Relaxed point defects in HfTaIr6 (Fm-3m)

Each is one defect in a periodic cell, named by the atoms that it adds and removes. Nearby atoms may have rearranged, and its site needn't be the most stable one. Unless it was free, the lattice is the bulk crystal's, which may come from another functional.

Cu in place of one Hf atom (CuHf5Ir36Ta6), relaxed in r2SCAN:
48
Lattice="7.837 3.9185 -3.9185 3.9185 -7.837 -3.9185 -7.837 3.9185 -3.9185" pbc="T T T"
Ir 1.982 0.002 -9.822
Hf 0 -0.018 -7.855
Ir -1.982 -1.985 -7.835
Ir 1.967 -1.96 -7.838
Ir 5.871 -1.958 -7.835
Ta 3.918 0.001 -7.838
Ir 1.96 1.952 -7.837
Ta 0 3.92 -7.838
Ir -1.985 -3.919 -5.904
Ir 1.966 -3.916 -5.877
Ir 5.87 -3.92 -5.879
Ir -3.918 -1.988 -5.906
Ir 0.002 -1.962 -5.886
Ir 3.918 -1.95 -5.869
Ir 7.835 -1.968 -5.88
Ir -1.96 0 -5.885
Ir 1.959 0 -5.878
Ir 5.879 0 -5.87
Ir -3.916 1.968 -5.875
Ir 0 1.95 -5.887
Ir 3.916 1.962 -5.869
Ir -1.951 3.92 -5.877
Ir 1.953 3.916 -5.879
Ir 0 5.902 -5.902
Ir 1.985 -5.904 -3.919
Hf 0 -3.917 -3.917
Ta 3.919 -3.92 -3.918
Ir -1.959 -1.959 -3.918
Ir 1.958 -1.952 -3.918
Ir 5.878 -1.959 -3.918
Hf -3.918 -0.002 -3.92
Ta 0 -0.001 -3.917
Hf 3.918 0.018 -3.901
Ir -5.903 1.985 -3.918
Ir -1.953 1.958 -3.921
Ir 1.951 1.96 -3.917
Ir 5.901 1.985 -3.921
Ta -3.919 3.918 -3.918
Hf 0 3.918 -3.918
Ta 3.919 3.919 -3.919
Ir 1.959 -3.918 -1.959
Ir -3.918 1.959 -1.959
Ir 3.918 1.959 -1.959
Ir 0 -1.931 -1.931
Ir -1.934 0.001 -1.933
Ir 1.936 -0.002 -1.933
Ir 0 1.935 -1.935
Cu 0 0 0

Cu in place of one Ta atom (CuHf6Ir36Ta5), relaxed in r2SCAN:
48
Lattice="7.837 3.9185 -3.9185 3.9185 -7.837 -3.9185 -7.837 3.9185 -3.9185" pbc="T T T"
Ir 0.011 -1.953 -9.796
Ir 3.923 -1.95 -9.788
Ir 7.837 -1.958 -9.791
Ir 1.964 0.003 -9.794
Ir 3.918 1.959 -9.793
Ir 1.964 3.916 -9.79
Ta 0.005 -3.913 -7.833
Ir -1.954 -1.957 -7.835
Ir 1.967 -1.957 -7.839
Ir 5.883 -1.957 -7.836
Hf 0.007 0.004 -7.828
Ta 3.924 0.023 -7.815
Ir 1.964 1.968 -7.839
Ta 0.005 3.921 -7.835
Ir 1.964 5.877 -7.83
Ir 3.924 -5.876 -5.877
Ir -1.956 -3.92 -5.877
Ir 1.965 -3.915 -5.876
Ir 5.885 -3.912 -5.875
Ir 0.005 -1.955 -5.875
Ir 3.93 -1.955 -5.879
Ir 7.842 -1.963 -5.882
Ir -1.951 0.004 -5.874
Ir 1.966 0.002 -5.876
Ir 5.883 -0.001 -5.87
Ir -3.913 1.962 -5.876
Ir 0.005 1.965 -5.879
Ir 3.924 1.962 -5.876
Ir -1.954 3.927 -5.88
Ir 1.964 3.925 -5.881
Ir 1.962 -5.874 -3.913
Hf 0.003 -3.909 -3.915
Ta 3.924 -3.918 -3.919
Ir -1.956 -1.956 -3.917
Ir 1.962 -1.955 -3.916
Ir 5.884 -1.952 -3.922
Hf -3.904 0.004 -3.918
Cu 0.005 0.003 -3.917
Hf 3.914 0.001 -3.915
Ir -1.951 1.961 -3.917
Ir 1.966 1.962 -3.916
Ir 5.883 1.957 -3.913
Hf 0.007 3.914 -3.918
Ta 3.924 3.902 -3.936
Ir 0.006 -1.959 -1.955
Ir -1.956 0.003 -1.957
Ir 1.961 0.002 -1.959
Hf 0.003 0.002 -0.005

Cu in place of one Ir atom (CuHf6Ir35Ta6), relaxed in r2SCAN:
48
Lattice="7.837 3.9185 -3.9185 3.9185 -7.837 -3.9185 -7.837 3.9185 -3.9185" pbc="T T T"
Ir 3.923 -1.954 -9.793
Ir 0.005 -1.95 -9.788
Ir 1.972 0.011 -9.788
Ir -1.962 -1.95 -7.827
Ir 1.965 -1.96 -7.83
Ir 5.883 -1.959 -7.832
Hf 0.005 0.003 -7.835
Ta 3.923 -0.012 -7.82
Ir 1.972 1.956 -7.843
Ta 0.007 3.923 -7.832
Ir 0.005 -5.87 -5.871
Ir 3.925 -5.874 -5.874
Ir -1.96 -3.909 -5.869
Ir 1.965 -3.912 -5.879
Ir 5.883 -3.911 -5.88
Cu -3.914 -1.956 -5.876
Ir -0.016 -1.956 -5.876
Ir 3.924 -1.956 -5.876
Ir 7.863 -1.956 -5.876
Ir -5.867 -0.004 -5.883
Ir -1.962 -0.005 -5.882
Ir 1.965 -0.002 -5.872
Ir 5.883 0 -5.873
Ir -3.912 1.96 -5.877
Ir 0.005 1.955 -5.883
Ir 3.923 1.961 -5.878
Ir -1.954 3.921 -5.876
Ir 1.962 3.919 -5.873
Ir 1.97 -5.868 -3.91
Hf 0.005 -3.915 -3.917
Ta 3.924 -3.901 -3.932
Ir -1.96 -1.963 -3.923
Ir 1.965 -1.953 -3.92
Ir 5.883 -1.953 -3.921
Hf -3.913 0.011 -3.908
Ta 0.004 0.006 -3.915
Hf 3.924 0.006 -3.913
Ir -5.872 1.962 -3.916
Ir -1.951 1.964 -3.92
Ir 1.965 1.962 -3.916
Ir 5.881 1.96 -3.914
Ta -3.915 3.92 -3.92
Hf 0.005 3.918 -3.92
Ta 3.926 3.918 -3.919
Ir 0.005 -1.961 -1.962
Ir -1.954 0.003 -1.957
Ir 1.967 0.006 -1.96
Hf 0.005 -0.005 -0.006
